Relaxed structures: amorphous SiO2/HfO2 with an oxide layer of 50% Sr and 50% Tb

Each slab has the added oxide between SiO2 below and HfO2 above. Learned potentials melted, quenched and relaxed it. DFT then relaxed only its middle, for up to 12 steps.

A slab (Hf24O106Si24Sr4Tb4), relaxed in r2SCAN:
162
Lattice="10.5 0 0 0 10.5 0 0 0 29" pbc="T T F"
O 6.117 7.909 5.143
O 3.55 8.438 5.082
O 8.722 7.001 5.314
O 0.806 8.001 5.276
O 2.307 5.9 5.523
O 5.354 0.035 5.741
Si 2.321 7.546 5.704
O 6.654 5.325 5.784
Si 4.986 8.916 5.768
Si 7.18 6.887 5.874
O 6.625 2.439 6.145
Si 10.06 7.42 6.18
O 7.717 10.283 6.609
Si 6.469 0.862 6.665
O 0.992 3.598 6.717
Si 6.401 3.985 6.726
Si 1.484 5.181 6.771
O 0.138 6.085 6.941
O 9.618 8.591 7.232
O 4.889 4.062 7.296
O 2.421 7.739 7.318
O 7.299 7.582 7.359
O 4.834 8.659 7.374
Si 8.091 9.01 7.597
O 7.447 4.266 7.926
O 2.571 5.163 7.997
Si 1.266 2.675 8.051
O 0.709 1.144 8.164
O 2.889 2.609 8.242
Si 3.432 8.661 8.169
O 2.777 10.134 8.161
O 6.251 1.048 8.29
Si 3.678 4.028 8.363
Si 1.392 10.388 9.006
O 7.875 9.589 9.098
Si 8.032 4.988 9.229
O 0.392 3.47 9.261
O 9.067 6.12 9.315
O 0.549 9.104 9.294
Si 6.762 0.185 9.579
O 3.668 8.1 9.668
O 4.264 4.315 9.816
O 5.619 9.795 10.284
O 1.959 0.343 10.483
O 7.41 4.391 10.527
O 7.288 1.301 10.628
Sr 0.145 7.398 10.702
Si 0.352 3.272 10.867
Si 4.585 8.7 10.866
O 1.816 2.699 11.212
O 9.579 2.39 11.388
Tb 5.51 4.159 11.502
O 5.24 7.412 11.601
O 0.301 4.66 11.782
Si 8.124 1.861 11.909
O 3.699 9.495 11.949
Si 2.174 10.111 11.893
O 1.119 9.053 12.42
O 4.22 2.62 12.487
Si 2.634 2.388 12.57
O 7.182 2.895 12.778
O 8.287 0.544 12.868
O 2.348 0.836 13.029
Si 5.378 7.126 13.226
O 5.859 5.535 13.288
Si 0.699 4.495 13.396
O 1.919 3.418 13.608
O 6.623 8.106 13.649
O 1.19 5.867 14.039
O 4.104 7.334 14.123
Sr 5.502 1.382 14.207
O 9.921 3.971 14.268
Si 8.718 0.349 14.44
Tb 7.609 4.549 14.505
O 10.225 0.788 14.736
O 8.582 6.601 14.655
O 8.665 9.248 14.769
Si 7.689 7.95 14.859
Sr 1.39 9.516 14.862
O 7.775 1.315 15.354
O 3.948 2.675 15.443
Sr 3.723 5.391 15.383
Tb 10.399 5.934 15.828
Tb 9.944 2.427 16.184
O 6.171 4.575 16.162
O 1.258 7.612 16.337
O 6.936 7.862 16.269
O 1.844 1.18 16.399
Si 2.715 2.555 16.405
O 1.696 3.897 16.395
O 8.777 4.301 16.477
Hf 7.155 4.127 17.807
O 8.44 2.273 18.024
O 5.895 2.405 18.057
O 3.128 2.627 18.051
O 0.317 5.842 18.061
O 2.966 5.986 18.101
O 2.979 9.49 18.143
O 0.496 9.609 18.084
O 5.764 9.696 18.101
O 0.54 2.519 18.239
Hf 7.067 8.01 18.242
O 8.311 9.623 18.16
O 7.893 6.096 18.252
Hf 1.631 7.808 18.262
Hf 1.679 0.68 18.506
Hf 6.98 0.772 18.551
Hf 1.622 4.32 18.562
O 5.469 4.516 19.282
O 5.434 7.601 19.396
Hf 4.528 2.61 19.592
Hf 9.419 5.983 19.645
Hf 4.354 9.523 19.597
Hf 9.598 2.53 19.727
Hf 4.221 6.034 19.697
O 0.187 7.71 19.731
Hf 9.649 9.505 19.676
O 0.251 0.751 19.982
O 3.018 0.815 20.045
O 5.51 0.826 19.986
O 8.212 4.175 20.019
O 0.23 4.301 20.015
O 3.002 4.233 20.122
O 2.972 7.788 20.112
O 8.2 7.844 20.104
O 8.218 0.803 20.164
O 4.12 2.534 21.779
O 9.369 2.531 21.778
O 4.121 6.023 21.778
O 9.37 6.028 21.777
O 4.123 9.523 21.773
O 9.376 9.525 21.777
O 1.59 2.526 21.968
O 6.841 2.528 21.972
O 1.591 6.025 21.969
O 6.842 6.026 21.974
O 1.596 9.526 21.976
O 6.846 9.524 21.966
Hf 2.707 0.778 22.258
Hf 7.959 0.778 22.254
Hf 2.711 4.277 22.26
Hf 7.96 4.277 22.26
Hf 2.71 7.775 22.256
Hf 7.962 7.775 22.259
Hf 0.121 2.526 23.363
Hf 5.372 2.526 23.365
Hf 0.124 6.026 23.363
Hf 5.373 6.024 23.366
Hf 0.123 9.525 23.365
Hf 5.375 9.524 23.358
O 4.076 0.779 23.729
O 9.324 0.78 23.73
O 4.077 4.283 23.738
O 9.328 4.283 23.736
O 4.08 7.777 23.728
O 9.33 7.778 23.735
O 1.266 0.778 23.787
O 6.517 0.773 23.779
O 1.271 4.274 23.786
O 6.521 4.273 23.79
O 1.272 7.774 23.786
O 6.522 7.778 23.786

A slab (Hf24O106Si24Sr4Tb4), relaxed in r2SCAN:
162
Lattice="10.5 0 0 0 10.5 0 0 0 29" pbc="T T F"
O 10.174 3.996 5.218
O 0.719 6.55 5.286
O 10.313 9.225 5.378
O 7.575 3.194 5.52
O 9.475 1.37 5.609
O 2.319 4.42 5.596
O 6.128 1.006 5.696
Si 0.816 5 5.85
Si 9.132 2.937 5.926
O 4.923 3.544 5.87
Si 0.765 8.012 5.989
O 2.261 8.677 6.049
O 4.152 6.164 6.138
Si 6.217 2.586 6.197
Si 10.264 0.127 6.263
O 5.412 8.695 6.272
O 3.888 0.28 6.449
Si 3.755 4.588 6.369
O 1.303 0.606 6.479
Si 5.433 10.312 6.59
Si 2.505 10.096 6.851
Si 4.936 7.294 7.015
O 0.504 5.069 7.448
O 9.269 3.171 7.53
O 6.242 6.45 7.462
O 0.287 7.834 7.534
O 9.679 10.195 7.725
O 6.409 2.52 7.822
O 3.454 4.271 7.933
O 8.171 8.088 7.883
O 6.099 10.469 8.073
Si 9.75 4.507 8.315
O 4.032 7.667 8.319
Si 9.619 8.668 8.283
O 8.523 5.543 8.442
O 2.544 9.824 8.444
Si 7.463 6.754 8.455
Si 6.594 1.3 8.883
Si 3.453 8.814 9.329
O 3.251 2.186 9.472
Si 3.365 3.828 9.468
O 8 1.15 9.659
O 10.136 3.927 9.754
O 6.855 7.121 9.889
O 9.939 8.49 9.879
O 4.269 9.986 10.133
O 5.61 1.576 10.151
O 4.618 4.485 10.277
Si 4.078 1.114 10.377
O 2.11 4.322 10.386
O 2.838 7.921 10.491
O 0.27 6.238 10.704
Si 0.58 4.697 10.791
Si 8.1 1.461 11.272
Si 10.192 7.72 11.369
Si 7.129 7.079 11.473
O 9.709 1.59 11.641
O 7.53 2.915 11.686
Si 4.844 5.098 11.775
O 8.704 6.991 11.822
O 3.619 1.201 11.911
O 6.287 5.783 11.966
Si 2.825 7.519 12.066
O 7.439 0.311 12.212
O 3.556 6.043 12.178
O 0.371 3.947 12.26
O 6.59 8.382 12.25
O 9.822 9.11 12.337
O 1.217 7.654 12.371
Si 10.096 2.61 12.821
O 4.904 3.868 12.817
O 3.552 8.604 13.037
Tb 5.233 10.399 12.955
Sr 2.696 3.119 13.126
Hf 8.152 9.083 13.438
Hf 6.744 3.241 13.532
Sr 1.365 9.885 13.471
O 0.66 1.816 13.797
O 8.972 2.892 13.98
O 6.191 1.606 14.402
O 8.756 7.567 14.56
O 3.549 0.3 14.658
O 6.208 9.359 14.661
O 8.782 0.104 14.896
O 6.956 4.56 14.898
O 3.547 6.61 15.426
Hf 9.759 1.636 15.468
O 2.699 3.295 15.528
Tb 4.165 8.641 15.522
O 0.819 8.652 15.816
O 0.743 5.804 16.028
Hf 9.765 7.18 16.124
Tb 6.803 0.215 16.279
Hf 3.155 1.483 16.25
O 0.907 0.774 16.372
Hf 2.623 5.243 16.363
Tb 6.841 4.408 16.95
Si 1.241 9.724 16.933
O 5.048 1.531 16.969
O 8.718 2.156 17.106
O 2.852 9.849 17.079
O 8.918 8.794 17.182
O 4.637 4.61 17.284
O 5.498 9.082 17.299
O 8.673 5.886 17.362
O 2.834 2.153 18.187
O 2.634 6.001 18.247
O 0.68 9.464 18.444
O 6.641 2.865 18.731
O 7.318 0.118 18.789
Hf 4.72 2.214 18.865
O 6.474 5.615 18.862
Hf 4.476 5.632 19.002
Hf 8.969 9.287 19.035
Hf 8.403 2.214 19.199
Hf 5.753 9.19 19.195
Hf 8.316 6.052 19.314
O 7.352 7.994 19.382
Sr 1.685 0.905 19.72
O 9.159 4.04 19.713
Sr 1.78 7.598 19.671
O 4.568 0.436 19.814
O 9.676 0.675 19.83
O 9.785 7.481 19.842
O 4.45 7.627 19.796
O 4.316 3.923 19.93
O 2.999 2.296 21.488
O 8.25 2.298 21.493
O 2.991 5.782 21.491
O 8.241 5.782 21.493
O 2.998 9.286 21.49
O 8.25 9.286 21.491
O 0.274 2.288 21.683
O 5.524 2.291 21.686
O 0.267 5.784 21.688
O 5.517 5.79 21.692
O 0.274 9.283 21.68
O 5.52 9.287 21.687
Hf 4.409 0.54 21.975
Hf 9.66 0.535 21.973
Hf 4.403 4.039 21.978
Hf 9.65 4.035 21.979
Hf 4.403 7.537 21.979
Hf 9.655 7.533 21.976
Hf 1.741 2.287 23.071
Hf 6.992 2.29 23.076
Hf 1.736 5.783 23.075
Hf 6.987 5.788 23.079
Hf 1.74 9.283 23.071
Hf 6.99 9.287 23.073
O 3.032 0.539 23.439
O 8.283 0.54 23.44
O 3.027 4.036 23.449
O 3.028 7.535 23.446
O 8.28 7.535 23.444
O 0.593 0.533 23.498
O 5.843 0.539 23.501
O 0.586 4.034 23.505
O 5.836 4.039 23.507
O 8.277 4.039 23.454
O 0.589 7.536 23.503
O 5.839 7.542 23.508

A slab (Hf24O106Si24Sr4Tb4), relaxed in r2SCAN:
162
Lattice="10.5 0 0 0 10.5 0 0 0 29" pbc="T T F"
O 3.506 0.895 5.22
O 6.03 0.002 5.348
O 8.492 1.073 5.448
O 0.724 1.404 5.371
O 3.828 8.836 5.659
Si 4.524 10.298 5.883
Si 2.151 1.126 6.103
Si 9.848 1.529 6.228
O 1.508 7.546 6.221
Si 7.138 0.727 6.293
O 4.62 3.964 6.333
O 7.426 4.479 6.277
O 1.972 4.996 6.429
O 9.909 5.659 6.511
O 9.697 3.078 6.634
Si 2.565 8.672 6.704
O 1.912 10.171 6.825
O 6.497 2.115 6.864
Si 6.124 3.7 6.936
Si 0.924 6.165 6.895
O 2.488 2.455 6.999
Si 3.104 3.962 7
Si 8.919 4.444 6.982
O 4.598 0.019 7.522
O 9.974 0.565 7.541
O 7.571 10.186 7.477
O 3.237 8.404 8.178
Si 8.942 10.105 8.359
O 6.092 4.233 8.479
O 3.309 4.565 8.465
O 0.801 6.593 8.464
O 8.658 4.427 8.601
O 9.435 8.549 8.594
Si 4.135 9.627 8.806
Si 10.354 7.529 9.396
Si 7.342 4.163 9.492
O 5.274 8.948 9.707
O 3.138 10.419 9.826
O 9.04 0.152 9.875
Si 3.274 4.75 10.096
O 7.676 2.74 10.175
O 9.225 6.854 10.345
O 6.309 0.616 10.404
O 1.712 4.259 10.493
O 0.701 8.331 10.535
O 3.625 6.184 10.609
O 7.256 5.224 10.709
O 4.2 3.651 10.917
Sr 0.086 1.83 11.015
Si 5.784 9.732 11.045
Si 6.97 1.786 11.255
O 9.793 4.545 11.298
Si 8.672 5.728 11.357
Si 3.037 10.13 11.433
Si 0.873 4.747 11.796
O 6.667 8.732 11.873
Sr 8.925 9.132 11.897
O 1.878 0.507 12.049
Si 1.286 7.881 12.011
O 2.77 8.555 11.966
O 4.549 10.226 12.001
O 8.058 1.078 12.245
O 1.179 6.288 12.18
O 6.054 2.576 12.278
Sr 4.828 7.085 12.407
Si 4.65 3.389 12.465
O 8.447 6.303 12.819
O 0.982 3.748 13.001
O 0.458 8.561 13.205
O 5.165 4.732 13.306
O 3.644 2.612 13.392
O 10.136 1.113 13.561
Si 8.585 1.494 13.744
O 8.431 3.059 14.06
Tb 1.49 10.426 14.237
Tb 7.648 5.142 14.487
O 3.337 6.16 14.627
Si 4.72 5.432 14.867
O 5.99 6.425 14.913
O 7.951 0.611 14.95
Tb 0.193 3.277 14.981
O 3.736 0.179 15.177
O 1.451 1.624 15.492
Tb 3.452 2.384 15.511
O 4.977 4.18 15.927
Sr 1.31 6.707 15.914
O 9.156 5.006 16.001
O 1.981 9.009 15.98
O 1.831 4.173 16.178
Si 3.426 9.609 16.345
O 4.569 8.49 16.635
Hf 8.319 1.201 16.799
O 9.647 2.599 16.865
O 7.01 2.619 17.568
O 9.814 0.086 17.703
O 3.631 2.642 17.842
O 10.152 7.601 17.776
O 3.667 10.39 17.841
Hf 8.789 4.175 17.866
O 6.976 5.195 17.896
O 3.621 5.281 18.023
O 7.141 7.926 18.029
O 7.103 10.496 17.994
Hf 1.991 4 18.132
Hf 5.313 3.957 18.117
O 0.17 4.956 18.173
Hf 5.49 9.125 18.267
Hf 8.838 8.877 18.45
O 1.534 2.31 19.16
O 8.837 2.308 19.34
O 1.859 7.536 19.31
Hf 3.413 1.164 19.402
Hf 0.004 1.022 19.472
Hf 7.054 6.441 19.515
Hf 0.11 6.521 19.476
O 5.144 7.653 19.545
Hf 6.992 1.387 19.583
O 5.326 2.456 19.604
Hf 3.464 6.5 19.604
O 8.701 5.099 19.84
O 5.372 5.101 19.937
O 5.279 10.417 19.923
O 1.899 5.05 20.009
O 8.837 7.606 19.983
O 8.817 10.293 20.034
O 1.775 10.477 19.979
O 0.047 1.011 21.618
O 3.542 1.009 21.622
O 7.046 1.01 21.624
O 0.049 6.26 21.615
O 3.534 6.261 21.615
O 7.038 6.26 21.611
O 0.048 3.734 21.817
O 3.545 3.733 21.815
O 7.05 3.735 21.812
O 0.042 8.985 21.81
O 3.541 8.985 21.816
O 7.043 8.984 21.807
Hf 5.295 4.85 22.096
Hf 8.799 4.849 22.099
Hf 1.796 4.851 22.103
Hf 1.791 10.102 22.103
Hf 5.293 10.102 22.106
Hf 8.794 10.102 22.102
Hf 0.048 2.263 23.206
Hf 3.547 2.264 23.206
Hf 7.048 2.267 23.206
Hf 0.042 7.516 23.2
Hf 3.539 7.512 23.2
Hf 7.041 7.514 23.195
O 1.794 0.971 23.578
O 5.296 0.972 23.579
O 8.801 0.971 23.576
O 1.798 3.413 23.633
O 5.299 3.414 23.626
O 8.797 3.414 23.633
O 1.792 6.222 23.577
O 5.289 6.221 23.565
O 8.792 6.223 23.566
O 1.788 8.664 23.63
O 5.293 8.661 23.628
O 8.789 8.664 23.627

A slab (Hf24O106Si24Sr4Tb4), relaxed in r2SCAN:
162
Lattice="10.5 0 0 0 10.5 0 0 0 29" pbc="T T F"
O 4.682 3.587 5.207
O 3.889 1.062 5.291
O 7.399 4.626 5.319
O 5.248 6.187 5.285
O 4.439 8.883 5.381
O 2.062 2.992 5.644
O 0.279 1.008 5.724
Si 5.783 4.693 5.702
Si 3.622 2.554 5.93
O 9.86 3.636 5.895
O 8.658 9.953 5.98
O 9.553 6.292 6.053
Si 5.192 7.603 6.079
Si 4.602 10.347 6.089
Si 0.587 2.57 6.216
Si 8.778 4.847 6.22
O 6.201 0.14 6.256
O 6.732 8.081 6.356
O 0.325 8.695 6.491
Si 10.162 10.208 6.521
Si 7.301 9.563 6.759
Si 10.303 7.266 7.145
O 5.727 4.439 7.295
O 4.367 7.405 7.45
O 3.867 2.398 7.55
O 4.069 10.345 7.634
O 0.714 2.523 7.832
O 8.222 4.952 7.766
O 1.017 6.368 7.761
O 10.142 0.188 8.075
O 9.318 7.638 8.389
O 7.586 9.566 8.361
Si 6.739 4.906 8.453
Si 4.22 1.172 8.576
Si 10.347 1.604 8.843
Si 4.479 6.776 8.923
O 3.241 5.678 8.966
O 6.01 6.208 9.038
O 5.726 1.332 9.222
Si 1.64 5.804 9.211
O 9.045 2.459 9.276
Si 8.49 8.633 9.351
O 6.568 3.727 9.55
O 1.064 4.329 9.679
O 3.282 1.158 9.86
O 0.833 1.553 10.103
O 4.181 7.845 10.096
O 9.469 9.503 10.336
Si 6.169 2.41 10.372
O 1.192 6.815 10.398
O 7.588 7.774 10.351
Sr 1.972 9.608 10.475
Si 1.058 3.094 10.725
Si 8.761 3.182 10.719
O 8.434 4.75 10.866
O 7.533 2.232 11.31
Si 3.472 1.788 11.415
O 4.963 2.443 11.447
O 2.431 3.052 11.522
O 10.176 3.117 11.593
O 4.354 5.871 11.873
Si 4.189 7.469 11.864
Si 7.129 7.826 11.907
O 2.613 8.024 11.972
O 5.634 8.331 12.037
Si 9.551 9.518 12.003
Si 1.125 7.073 12.11
O 3.067 0.585 12.325
O 10.077 6.241 12.286
O 0.369 8.602 12.311
Si 8.717 5.401 12.376
O 9.69 0.493 12.503
O 7.448 6.41 12.64
O 8.199 8.841 12.631
O 1.708 6.255 13.424
O 8.712 4.23 13.494
O 4.195 7.552 13.698
Tb 8.696 1.966 13.781
Tb 3.854 5.285 13.931
O 2.831 3.492 14.368
Sr 2.375 1.197 14.62
Sr 0.628 4.344 14.577
O 10.492 1.934 14.925
Sr 8.626 7.922 15.23
Tb 1.798 7.969 15.195
O 6.549 9.193 15.15
O 0.111 9.487 15.303
Hf 5.019 8.092 15.42
O 3.364 9.531 15.531
O 8.117 1.177 15.699
O 3.216 6.266 15.948
O 6.115 6.367 15.946
O 10.457 6.224 15.994
Hf 10.027 0.565 16.403
Tb 6.644 0.114 16.966
O 1.534 0.934 17.101
O 4.646 1.105 17.206
O 1.389 3.83 17.238
O 4.934 3.861 17.304
O 1.81 8.621 17.341
O 8.636 9.482 17.28
O 4.95 8.933 17.396
O 8.4 4.439 17.523
Hf 3.167 5.015 17.58
Hf 6.442 5.301 17.633
Hf 3.158 10.197 17.608
Hf 10.361 5.299 17.744
O 9.87 1.681 18.272
O 1.697 6.046 18.538
O 4.622 6.156 18.484
O 6.823 1.672 18.631
O 7.057 7.006 18.556
O 9.866 6.957 18.71
Hf 1.377 2.419 18.769
Hf 4.839 2.427 18.812
Hf 8.363 2.918 18.972
Hf 1.265 7.917 19.035
Hf 8.512 8.441 18.976
O 3.061 1.255 19.112
Hf 5.201 7.948 19.078
O 3.16 3.764 19.321
O 10.262 3.921 19.442
O 6.633 4.094 19.45
O 3.251 8.966 19.418
O 10.295 9.32 19.509
O 6.708 9.357 19.469
O 1.458 2.774 21.102
O 4.957 2.774 21.101
O 8.452 2.776 21.104
O 1.468 8.024 21.098
O 4.969 8.024 21.102
O 8.463 8.026 21.099
O 1.46 0.053 21.292
O 4.962 0.052 21.299
O 8.461 0.056 21.295
O 1.462 5.303 21.296
O 4.964 5.303 21.298
O 8.463 5.304 21.297
Hf 3.212 4.19 21.582
Hf 6.711 4.189 21.586
Hf 10.211 4.19 21.584
Hf 3.211 9.44 21.582
Hf 6.712 9.439 21.585
Hf 10.211 9.441 21.577
Hf 1.458 1.525 22.685
Hf 4.958 1.527 22.687
Hf 8.458 1.526 22.689
Hf 1.465 6.777 22.684
Hf 4.966 6.777 22.688
Hf 8.465 6.777 22.685
O 3.206 0.382 23.107
O 6.71 0.379 23.113
O 10.21 0.378 23.109
O 3.207 2.824 23.059
O 6.701 2.821 23.062
O 10.204 2.821 23.058
O 3.213 5.633 23.107
O 6.715 5.629 23.113
O 10.215 5.631 23.112
O 3.216 8.075 23.059
O 6.717 8.073 23.061
O 10.214 8.073 23.051

A slab (Hf24O106Si24Sr4Tb4), relaxed in r2SCAN:
162
Lattice="10.5 0 0 0 10.5 0 0 0 29" pbc="T T F"
O 6.337 0.711 5.331
O 6.951 3.549 5.261
O 4.456 2.57 5.632
O 8.089 6.135 5.587
O 9.718 8.455 5.644
Si 6.037 2.273 5.773
O 7.079 8.586 5.813
O 1.895 8.942 5.795
O 0.237 0.528 5.938
Si 7.242 4.876 6.234
Si 8.378 7.651 6.179
Si 0.393 9.435 6.237
O 2.039 2.406 6.268
O 3.613 6.975 6.323
O 4.548 9.423 6.303
Si 6.135 9.835 6.253
O 5.799 5.492 6.627
Si 3.227 8.515 6.65
Si 0.662 1.818 6.844
O 9.952 2.892 6.759
Si 3.451 2.865 6.887
O 3.433 4.455 7.17
Si 4.321 5.8 7.193
O 6.229 2.314 7.37
O 8.01 4.345 7.578
O 6.647 10.227 7.75
O 8.595 7.397 7.766
O 0.296 9.447 7.85
Si 8.977 3.139 8.042
O 2.76 8.645 8.224
O 3.767 2.085 8.305
Si 6.831 1.205 8.371
O 0.946 1.65 8.455
O 8.358 1.677 8.473
O 4.397 6.359 8.69
Si 1.286 8.733 8.912
O 0.512 7.299 9.088
Si 9.38 7.479 9.231
O 9.84 3.449 9.363
Si 4.61 2.543 9.607
O 5.921 1.518 9.689
O 5.017 4.07 9.652
Si 0.207 2.146 9.811
O 9.155 8.958 9.874
Si 4.377 5.546 10.114
O 8.947 6.368 10.328
O 1.52 9.389 10.37
O 9.877 1.01 10.608
O 1.327 2.71 10.815
O 3.91 2.14 11.031
O 3.057 5.425 10.954
O 5.535 6.228 11.037
O 4.115 9.736 11.061
Si 9.213 10.045 11.088
O 7.648 10.343 11.43
Si 2.612 9.642 11.56
Tb 5.691 0.496 11.822
Si 2.45 2.113 11.765
Si 8.898 5.753 11.84
O 9.031 4.206 11.989
O 2.195 0.604 12.233
O 6.631 2.409 12.528
O 7.562 6.485 12.526
O 9.853 9.671 12.483
Si 5.97 6.202 12.574
O 2.601 8.608 12.827
Sr 9.062 2.088 13.044
O 9.985 6.471 12.955
O 2.418 3.054 13.079
Sr 2.233 5.947 13.09
O 5.587 4.787 13.314
O 5.326 7.37 13.479
Sr 7.945 8.835 13.649
Si 6.002 3.276 13.688
O 5.638 10.103 13.849
O 4.654 2.451 14.227
Hf 4.073 8.748 14.232
Si 3.136 2.911 14.546
Si 9.671 6.095 14.538
O 8.453 5.096 14.714
O 6.862 3.015 15.04
O 8.174 0.256 15.069
O 0.607 5.633 15.133
O 2.795 4.319 15.226
O 3.024 7.457 15.226
O 10.019 2.888 15.351
O 9.268 7.4 15.485
O 2.475 1.891 15.584
Tb 6.198 0.833 15.728
O 1.083 9.955 15.797
O 4.133 10.037 15.993
Tb 1.17 7.79 16.194
Hf 1.051 3.773 16.285
Hf 8.287 3.873 16.271
Tb 9.708 0.458 16.533
Hf 2.545 0.244 16.917
O 8.21 2.071 17.148
O 9.848 4.619 17.321
O 6.956 8.618 17.293
O 0.982 1.901 17.548
O 7.26 5.357 17.506
Hf 8.33 7.361 17.455
O 9.865 8.787 17.628
O 5.891 1.759 17.837
O 1.637 5.112 17.861
O 2.032 8.799 18
O 3.489 0.654 18.702
O 4.362 6.354 18.724
O 9.349 0.573 18.935
Sr 5.137 8.759 18.953
Hf 7.746 1.793 19.062
Hf 6.015 5.259 19.141
O 9.527 6.818 19.107
O 4.208 3.78 19.262
Hf 10.334 4.993 19.26
Hf 0.504 8.607 19.298
Hf 2.878 5.266 19.373
Hf 0.387 1.749 19.452
Hf 4.806 1.845 19.45
O 9.355 3.202 19.518
O 6.481 0.365 19.882
O 6.674 3.396 19.892
O 1.422 3.625 19.927
O 1.503 6.821 19.914
O 6.748 6.889 19.862
O 1.193 10.44 19.945
O 0.084 1.74 21.53
O 5.333 1.74 21.536
O 0.084 5.241 21.531
O 5.333 5.24 21.537
O 0.085 8.739 21.532
O 5.334 8.739 21.536
O 2.611 1.735 21.732
O 7.859 1.735 21.732
O 2.611 5.235 21.73
O 7.86 5.236 21.731
O 2.613 8.736 21.728
O 7.862 8.735 21.732
Hf 1.499 3.485 22.015
Hf 6.748 3.486 22.02
Hf 1.499 6.985 22.014
Hf 6.748 6.985 22.02
Hf 1.499 10.485 22.015
Hf 6.749 10.484 22.021
Hf 4.084 1.734 23.121
Hf 9.336 1.735 23.116
Hf 4.083 5.235 23.12
Hf 9.335 5.235 23.117
Hf 4.084 8.734 23.119
Hf 9.336 8.733 23.118
O 0.131 3.486 23.487
O 2.939 3.486 23.542
O 5.38 3.487 23.494
O 8.191 3.486 23.542
O 0.132 6.988 23.489
O 2.938 6.985 23.542
O 5.38 6.988 23.494
O 8.191 6.984 23.545
O 0.131 10.489 23.488
O 2.939 10.485 23.543
O 5.38 10.487 23.493
O 8.191 10.485 23.544

A slab (Hf24O106Si24Sr4Tb4), relaxed in r2SCAN:
162
Lattice="10.5 0 0 0 10.5 0 0 0 29" pbc="T T F"
O 7.549 8.555 5.101
O 10.416 8.448 5.237
O 9.002 6.321 5.282
O 5.518 10.246 5.445
O 6.22 2.295 5.632
Si 8.935 7.883 5.641
O 3.552 1.296 5.742
O 8.865 1.651 5.825
O 2.024 6.709 5.894
O 2.268 9.375 5.854
O 0.997 1.225 5.97
O 0.493 4.634 6.04
Si 5.123 1.172 6.122
O 8.237 4.099 6.092
Si 1.264 8.144 6.141
Si 6.49 9.203 6.179
Si 7.66 2.62 6.344
Si 9.44 5.14 6.31
Si 2.34 0.419 6.376
Si 10.136 1.412 6.795
Si 1.809 5.321 6.761
O 5.609 8.139 7.035
O 3.163 4.462 7.063
O 8.773 8.165 7.25
O 7.305 10.165 7.228
O 9.89 0.076 7.673
O 0.75 8.021 7.69
O 5.156 1.197 7.76
O 10.246 2.674 7.824
O 9.471 5.821 7.788
O 7.465 2.416 7.948
O 2.434 0.303 7.986
Si 8.641 9.618 7.952
O 1.423 5.681 8.314
O 5.323 3.706 8.46
Si 4.047 4.688 8.455
O 4.529 6.225 8.466
Si 0.167 6.698 8.486
Si 5.025 7.752 8.511
Si 6.013 2.256 8.657
O 3.753 8.69 8.927
Si 2.905 10.01 9.298
Si 10.187 2.58 9.496
O 6.246 7.808 9.544
O 8.269 9.462 9.527
O 3.283 4.234 9.755
O 0.681 3.712 10.004
O 10.28 7.112 9.979
O 1.571 9.436 10.007
O 0.145 1.125 10.093
O 6.318 1.906 10.211
O 8.75 2.918 10.191
O 3.508 0.61 10.358
Si 7.171 8.694 10.535
Si 2.053 4.079 10.754
Si 0.657 10.362 10.959
Si 7.684 2.085 11.072
O 8.143 7.695 11.42
Si 9.752 7.687 11.387
O 1.897 5.497 11.485
O 6.197 9.466 11.525
O 8.419 0.713 11.605
O 2.486 2.821 11.671
O 10.255 9.231 11.712
Si 2.998 1.302 11.775
O 1.644 0.397 12.167
O 10.36 6.845 12.634
O 7.403 2.548 12.661
O 4.091 1.206 12.922
Si 1.164 5.779 12.917
Si 8.284 1.162 13.186
O 0.605 4.4 13.442
Tb 5.362 10.091 13.415
O 2.137 6.656 13.836
O 9.621 1.379 14.001
Sr 1.439 8.916 13.978
O 7.343 0.212 14.086
O 3.714 9.407 14.714
Tb 0.081 3.176 15.154
O 8.61 4.063 15.195
Tb 6.664 3.272 15.309
Sr 9.382 6.299 15.612
Sr 3.253 5.962 15.828
Sr 9.071 10.307 15.881
O 5.433 1.438 16.002
O 5.571 4.932 15.996
O 0.176 8.486 15.999
Tb 3.391 0.493 16.107
O 1.211 1.361 16.057
O 0.881 4.986 16.157
O 7.212 3.1 17.54
O 7.258 6.819 17.714
O 7.28 10.076 17.705
O 10.002 3.086 17.762
O 2.02 6.731 17.81
O 2.086 10.11 17.765
O 4.693 10.121 17.845
O 2.036 3.202 17.926
O 9.973 6.621 17.927
O 4.708 6.789 17.856
O 4.756 3.196 18.01
Hf 5.954 4.986 18.031
Hf 0.747 8.411 18.044
O 10.032 10.274 17.99
Hf 5.971 1.444 18.071
Hf 0.871 1.458 18.141
Hf 0.835 4.916 18.169
Hf 6.075 8.434 18.282
Hf 8.65 3.157 19.288
Hf 3.389 3.206 19.448
O 7.507 4.893 19.399
Hf 3.359 6.723 19.424
Hf 8.611 6.66 19.388
Hf 3.364 10.133 19.445
Hf 8.63 10.201 19.43
O 7.504 1.438 19.482
O 2.281 1.383 19.618
O 2.219 8.44 19.643
O 2.275 4.987 19.657
O 7.47 8.438 19.709
O 4.803 1.369 19.822
O 9.995 4.869 19.821
O 4.797 5.015 19.812
O 10.003 8.421 19.775
O 10.022 1.483 19.852
O 4.79 8.449 19.872
O 3.627 3.188 21.522
O 8.879 3.191 21.512
O 3.628 6.685 21.521
O 8.879 6.684 21.511
O 3.632 10.185 21.52
O 8.882 10.183 21.511
O 0.906 3.179 21.713
O 6.154 3.184 21.717
O 0.907 6.679 21.716
O 6.155 6.682 21.717
O 0.909 10.18 21.71
O 6.156 10.182 21.712
Hf 5.044 1.432 22.005
Hf 10.297 1.429 21.995
Hf 5.042 4.934 22.007
Hf 10.293 4.93 21.998
Hf 5.045 8.433 22.005
Hf 10.296 8.429 21.996
Hf 2.377 3.179 23.106
Hf 7.631 3.183 23.099
Hf 2.378 6.679 23.106
Hf 7.632 6.681 23.1
Hf 2.379 10.179 23.103
Hf 7.633 10.181 23.097
O 1.232 1.427 23.527
O 3.675 1.432 23.477
O 6.487 1.432 23.527
O 8.926 1.435 23.465
O 1.231 4.927 23.529
O 3.672 4.934 23.48
O 6.485 4.932 23.53
O 8.925 4.935 23.473
O 1.232 8.431 23.527
O 3.674 8.431 23.477
O 6.486 8.434 23.528
O 8.927 8.431 23.468
